Relaxed point defects in Lu2ZnSe4 (P-3m1)

Each is one defect in a periodic cell, named by the atoms that it adds and removes. Nearby atoms may have rearranged, and its site needn't be the most stable one. Unless it was free, the lattice is the bulk crystal's, which may come from another functional.

One Se vacancy (Lu24Se47Zn12), relaxed in r2SCAN+rVV10:
83
Lattice="0 0 -13.0045 0 -13.7709 -13.0045 -11.926 6.8855 -13.0045" pbc="T T T"
Se -9.921 -5.744 -34.148
Se -7.958 -9.169 -33.999
Lu -7.992 -6.889 -32.471
Zn -11.924 -2.3 -29.913
Lu -11.913 -6.882 -29.268
Zn -7.977 -4.58 -28.65
Zn -3.96 -11.446 -28.643
Se -6.001 -5.72 -27.669
Se -9.953 1.163 -27.656
Se -3.909 -9.193 -27.592
Se -9.921 -5.713 -27.633
Se -7.967 -2.329 -27.633
Se -11.902 -2.313 -27.517
Lu -5.935 -10.324 -26.018
Lu -7.955 -6.885 -26.034
Lu -11.816 -0.043 -26.018
Lu -9.936 3.442 -26.002
Lu -9.95 -3.44 -25.928
Se -3.936 -11.452 -24.523
Se -7.923 -4.611 -24.513
Se -5.96 -8.034 -24.387
Se -9.972 -1.169 -24.348
Zn -7.926 -9.18 -23.383
Lu -0.009 -13.741 -22.807
Lu -7.985 -0.013 -22.807
Lu -4.123 -6.804 -22.649
Zn -8.008 -4.562 -22.134
Zn -11.909 2.318 -22.138
Se -3.975 -9.206 -21.193
Se -0.04 -9.162 -21.159
Se -1.969 -5.731 -21.193
Se -9.962 1.166 -21.151
Se -6.037 -5.7 -21.103
Se -7.941 -2.313 -21.144
Se -5.947 1.156 -21.143
Se -3.993 -2.301 -20.994
Lu -1.961 -10.303 -19.567
Lu -9.998 -3.412 -19.599
Lu -5.958 -10.329 -19.523
Lu -5.985 -3.411 -19.467
Lu -9.949 3.423 -19.513
Se -3.951 -11.449 -18.031
Se -8.014 -4.558 -18.037
Se -0.006 -11.446 -17.912
Se -1.965 -8.05 -17.894
Se -5.988 -8.049 -17.877
Se -3.978 -4.567 -17.877
Se -9.971 -1.163 -17.912
Se -5.917 -1.148 -17.858
Se -7.943 2.314 -17.887
Se -9.919 5.692 -17.858
Zn -3.952 -2.303 -16.886
Zn -7.936 4.567 -16.886
Lu -3.966 -6.895 -16.258
Lu -7.951 -0.019 -16.264
Zn -0.022 -4.625 -15.638
Se -0.005 -2.354 -14.651
Se -2.012 1.146 -14.652
Se -5.918 1.174 -14.651
Se -1.948 -5.795 -14.587
Se -3.962 -2.302 -14.499
Se -7.942 4.576 -14.499
Lu -1.899 -10.408 -13.014
Lu -1.98 -3.475 -13.013
Lu -5.969 -3.446 -13.03
Lu -3.977 -0.008 -12.998
Se -0.005 -4.643 -11.519
Se -3.976 -4.599 -11.383
Se -5.922 -1.179 -11.376
Se -2.015 -1.196 -11.383
Se -7.926 2.336 -11.383
Se -9.894 5.712 -11.376
Se -0.002 -11.442 -11.344
Zn -0.665 -8.801 -10.672
Zn -3.967 -2.323 -10.379
Zn -3.99 2.263 -9.134
Se -0.003 -2.32 -8.139
Se -2.02 1.153 -8.147
Lu -0.012 -6.928 -6.563
Lu -1.988 -3.453 -6.518
Lu -3.967 0.013 -6.509
Se -0.015 -4.631 -5.027
Se -2.004 -1.17 -4.882
